Relaxed structures: Fm-3m TiN(100) on C2/c SnNb2O6(001)

9 cells of TiN(100) on 2 of SnNb2O6(001), with [011] along [1-10]; the film is strained by +4.9% and −1.5% in the plane and −0.5% along its normal. The learned potential PET-MAD placed the film on the substrate, for up to three pairs of terminations. DFT then relaxed up to 6 Å on each side of the interface, with the rest of the substrate held and the rest of the film rigid, and the same atoms of each slab alone.

The interface (54 N, 28 Nb, 84 O, 14 Sn and 54 Ti atoms), relaxed in r2SCAN+rVV10:
234
Lattice="2.4382 8.5403 0 -9.7528 0 0 0 0 44.8" pbc="T T F"
O -9.105 2.145 6.74
O -4.229 2.145 6.74
O -5.008 6.456 6.814
O -0.131 6.456 6.814
O -7.372 4.908 7.177
O -2.496 4.908 7.177
Sn -5.668 0.701 7.67
Sn -0.792 0.701 7.67
Nb -8.47 3.506 7.77
Nb -3.594 3.506 7.77
Nb -6.027 6.063 8.132
Nb -1.151 6.063 8.132
O -5.143 4.173 8.593
O -0.266 4.173 8.593
O -6.863 7.752 8.567
O -1.987 7.752 8.567
O -7.4 2.575 8.924
O -2.524 2.575 8.924
O -5.175 1.609 9.663
O -0.299 1.609 9.663
O -4.714 6.475 9.674
O 0.162 6.475 9.674
O -7.118 5.002 10.093
O -2.242 5.002 10.093
Nb -6.053 3.211 10.327
Nb -1.177 3.211 10.327
Sn -8.615 0.257 10.591
Sn -3.738 0.257 10.591
Nb -3.634 5.94 11.065
Nb 1.243 5.94 11.065
O -4.585 4.008 11.273
O 0.291 4.008 11.273
O -2.825 7.573 11.498
O 2.051 7.573 11.498
O -7.098 2.645 11.706
O -2.222 2.645 11.706
O -5.079 6.342 12.45
O -0.203 6.342 12.45
O -4.489 1.471 12.584
O 0.387 1.471 12.584
O -7.621 5.026 12.899
O -2.745 5.026 12.899
Nb -8.583 3.12 13.046
Nb -3.706 3.12 13.046
Sn -6.017 0.219 13.458
Sn -1.141 0.219 13.458
Nb -6.144 5.859 13.871
Nb -1.268 5.859 13.871
O -5.183 3.953 14.017
O -0.307 3.953 14.017
O -6.928 7.508 14.332
O -2.051 7.508 14.332
O -7.517 2.637 14.466
O -2.641 2.637 14.466
O -4.674 6.293 15.225
O 0.203 6.293 15.225
O -5.263 1.422 15.359
O -0.387 1.422 15.359
O -7.008 4.977 15.674
O -2.131 4.977 15.674
Nb -6.046 3.071 15.82
Nb -1.17 3.071 15.82
Sn -8.612 0.171 16.233
Sn -3.736 0.171 16.233
Nb -3.608 5.81 16.645
Nb 1.268 5.81 16.645
O -4.569 3.904 16.792
O 0.307 3.904 16.792
O -2.825 7.459 17.107
O 2.051 7.459 17.107
O -7.112 2.588 17.241
O -2.236 2.588 17.241
O -5.079 6.244 18
O -0.203 6.244 18
O -4.489 1.374 18.133
O 0.387 1.374 18.133
O -7.621 4.928 18.449
O -2.745 4.928 18.449
Nb -8.583 3.023 18.595
Nb -3.706 3.023 18.595
Sn -6.017 0.122 19.008
Sn -1.141 0.122 19.008
Nb -6.144 5.761 19.42
Nb -1.268 5.761 19.42
O -5.183 3.856 19.567
O -0.307 3.856 19.567
O -6.928 7.41 19.882
O -2.051 7.41 19.882
O -7.517 2.54 20.016
O -2.641 2.54 20.016
O -4.673 6.236 20.759
O 0.162 6.232 20.823
O -5.126 1.422 20.881
O -0.496 1.248 21.051
O -7.025 4.847 21.167
O -2.15 4.925 21.2
Nb -6.044 3.018 21.342
Nb -1.209 2.942 21.364
Sn -3.61 0.096 21.517
Sn -6.136 8.464 21.776
Nb 1.13 5.475 22.207
Nb -3.486 5.957 22.197
O 0.34 3.673 22.323
O -4.689 3.93 22.547
O -2.671 7.612 22.615
O -7.025 2.197 22.704
O -7.595 7.119 22.793
O -2.299 2.638 22.895
O -5.027 6.601 23.421
O -0.002 5.92 23.739
O -7.405 4.522 23.755
O -2.681 5.163 23.819
O -9.168 0.973 24.026
Nb -3.643 3.292 24.151
Nb -8.176 2.567 24.269
Sn 1.133 8.308 24.294
Nb -6.304 5.802 24.52
O -4.219 1.594 24.627
Sn -3.099 8.447 24.836
Nb -1.082 5.161 25.181
O 0.314 3.61 25.321
O -5.127 4.663 25.396
O -6.863 2.241 25.472
O -7.681 6.77 25.453
O -1.622 7.027 25.515
O -2.411 3.723 25.64
N -0.602 5.168 27.289
N -5.161 0.376 27.469
Ti -6.291 2.28 27.491
Ti 0.525 3.214 27.5
N -7.319 4.208 27.506
Ti -5.342 5.039 27.525
Ti 1.506 6.153 27.494
Ti -1.657 7.066 27.525
N 0.295 7.989 27.527
N -8.185 1.31 27.565
N -1.343 2.229 27.578
N -4.35 3.167 27.578
Ti -2.51 4.076 27.593
N -3.538 6.058 27.555
N -6.418 7.025 27.605
Ti -0.294 0.437 27.687
Ti -3.243 1.31 27.651
Ti -4.643 7.962 27.667
Ti -0.533 5.138 29.542
Ti -5.142 0.344 29.625
N -0.276 0.378 29.623
N -3.255 1.32 29.607
Ti -8.144 1.398 29.644
N -6.246 2.265 29.576
Ti -4.397 3.249 29.643
N 0.531 3.247 29.563
Ti -7.339 4.188 29.599
N -2.446 4.155 29.625
N -5.408 5.1 29.6
Ti -3.486 6.037 29.636
N 1.361 6.072 29.562
Ti -6.468 6.932 29.643
N -1.629 7.013 29.593
Ti 0.251 7.921 29.631
N -4.609 7.968 29.619
Ti -1.351 2.312 29.656
N -5.155 0.377 31.73
Ti -0.282 0.382 31.705
N -8.129 1.318 31.735
Ti -3.252 1.299 31.691
Ti -6.241 2.271 31.692
N -1.359 2.275 31.737
N -4.338 3.212 31.74
Ti 0.551 3.211 31.684
N -7.319 4.172 31.72
Ti -2.438 4.16 31.696
Ti -5.424 5.112 31.707
N -0.542 5.116 31.698
N -3.523 6.061 31.733
Ti 1.345 6.078 31.678
N -6.506 7.017 31.74
Ti -1.63 7.027 31.692
Ti -4.605 7.967 31.699
N 0.271 7.958 31.728
Ti -5.151 0.372 33.816
N -0.272 0.37 33.792
Ti -8.131 1.321 33.816
N -3.252 1.319 33.792
N -6.232 2.268 33.792
Ti -1.359 2.27 33.816
Ti -4.339 3.219 33.816
N 0.54 3.216 33.792
Ti -7.319 4.168 33.816
N -2.44 4.165 33.792
N -5.42 5.114 33.792
Ti -0.546 5.117 33.816
Ti -3.526 6.066 33.816
N 1.353 6.063 33.792
Ti -6.506 7.015 33.816
N -1.627 7.012 33.792
N -4.607 7.961 33.792
Ti 0.267 7.964 33.816
N -5.149 0.369 35.907
Ti -0.274 0.37 35.888
N -8.129 1.318 35.907
Ti -3.254 1.319 35.888
Ti -6.234 2.268 35.888
N -1.356 2.267 35.907
N -4.336 3.216 35.907
Ti 0.538 3.217 35.888
N -7.316 4.165 35.907
Ti -2.441 4.165 35.888
Ti -5.421 5.115 35.888
N -0.543 5.114 35.907
N -3.523 6.063 35.907
Ti 1.351 6.063 35.888
N -6.503 7.012 35.907
Ti -1.629 7.012 35.888
Ti -4.609 7.961 35.888
N 0.269 7.96 35.907
Ti -5.149 0.369 37.872
Ti -8.129 1.318 37.872
Ti -1.356 2.267 37.872
Ti -4.336 3.216 37.872
Ti -7.316 4.165 37.872
Ti -0.544 5.114 37.872
Ti -3.524 6.063 37.872
Ti -6.504 7.012 37.872
Ti 0.269 7.961 37.872
N -0.272 0.37 38.035
N -3.252 1.319 38.035
N -6.232 2.268 38.035
N 0.541 3.217 38.035
N -2.439 4.166 38.035
N -5.419 5.115 38.035
N 1.354 6.064 38.035
N -1.626 7.013 38.035
N -4.606 7.962 38.035

The strained slab of Fm-3m TiN(100) alone (54 N and 54 Ti atoms), relaxed in r2SCAN+rVV10:
108
Lattice="2.4382 8.5403 0 -9.7528 0 0 0 0 24" pbc="T T F"
N -5.144 0.363 6.726
N -8.124 1.312 6.726
N -1.351 2.261 6.726
N -4.332 3.21 6.725
N -7.312 4.159 6.725
N -0.539 5.108 6.725
N -3.519 6.057 6.726
N -6.499 7.006 6.725
N 0.274 7.955 6.725
Ti -0.268 0.363 6.884
Ti -3.248 1.312 6.884
Ti -6.228 2.261 6.884
Ti 0.544 3.21 6.884
Ti -2.435 4.158 6.884
Ti -5.415 5.108 6.884
Ti 1.357 6.057 6.884
Ti -1.622 7.005 6.884
Ti -4.602 7.954 6.884
N -0.268 0.363 8.847
N -3.248 1.312 8.847
N -6.228 2.261 8.847
N 0.545 3.21 8.847
N -2.435 4.158 8.847
N -5.415 5.108 8.847
N 1.358 6.057 8.847
N -1.622 7.006 8.847
N -4.602 7.954 8.847
Ti -5.144 0.364 8.887
Ti -8.124 1.312 8.887
Ti -1.351 2.261 8.888
Ti -4.332 3.21 8.888
Ti -7.311 4.158 8.888
Ti -0.539 5.108 8.888
Ti -3.518 6.056 8.887
Ti -6.499 7.006 8.887
Ti 0.274 7.955 8.887
Ti -0.267 0.363 10.936
Ti -3.247 1.311 10.936
Ti -6.227 2.261 10.936
Ti 0.545 3.21 10.936
Ti -2.435 4.159 10.936
Ti -5.415 5.108 10.936
Ti 1.358 6.057 10.936
Ti -1.622 7.005 10.936
Ti -4.602 7.955 10.937
N -5.144 0.363 10.981
N -8.124 1.312 10.981
N -1.351 2.261 10.981
N -4.331 3.21 10.981
N -7.311 4.158 10.981
N -0.538 5.107 10.981
N -3.518 6.056 10.981
N -6.498 7.005 10.981
N 0.275 7.954 10.981
N -0.266 0.362 13.038
N -3.246 1.311 13.038
N -6.226 2.26 13.038
N 0.547 3.209 13.038
N -2.433 4.158 13.038
N -5.413 5.107 13.038
N 1.36 6.056 13.038
N -1.62 7.004 13.038
N -4.601 7.953 13.038
Ti -5.145 0.365 13.062
Ti -8.125 1.314 13.062
Ti -1.352 2.263 13.062
Ti -4.332 3.212 13.062
Ti -7.312 4.16 13.062
Ti -0.54 5.109 13.062
Ti -3.52 6.058 13.062
Ti -6.5 7.007 13.062
Ti 0.273 7.956 13.062
Ti -0.268 0.362 15.134
Ti -3.248 1.311 15.134
Ti -6.228 2.26 15.134
Ti 0.545 3.209 15.134
Ti -2.435 4.158 15.134
Ti -5.415 5.107 15.134
Ti 1.357 6.056 15.134
Ti -1.622 7.005 15.134
Ti -4.602 7.954 15.134
N -5.142 0.361 15.154
N -8.122 1.31 15.154
N -1.35 2.259 15.154
N -4.33 3.208 15.154
N -7.31 4.157 15.154
N -0.537 5.106 15.154
N -3.517 6.055 15.154
N -6.497 7.004 15.154
N 0.276 7.953 15.154
Ti -5.143 0.362 17.118
Ti -8.123 1.311 17.118
Ti -1.35 2.26 17.118
Ti -4.33 3.208 17.118
Ti -7.31 4.157 17.118
Ti -0.537 5.106 17.118
Ti -3.517 6.055 17.118
Ti -6.497 7.004 17.118
Ti 0.275 7.953 17.118
N -0.265 0.363 17.281
N -3.245 1.311 17.281
N -6.225 2.26 17.281
N 0.547 3.209 17.281
N -2.433 4.158 17.281
N -5.413 5.107 17.281
N 1.36 6.056 17.281
N -1.62 7.005 17.281
N -4.6 7.954 17.281
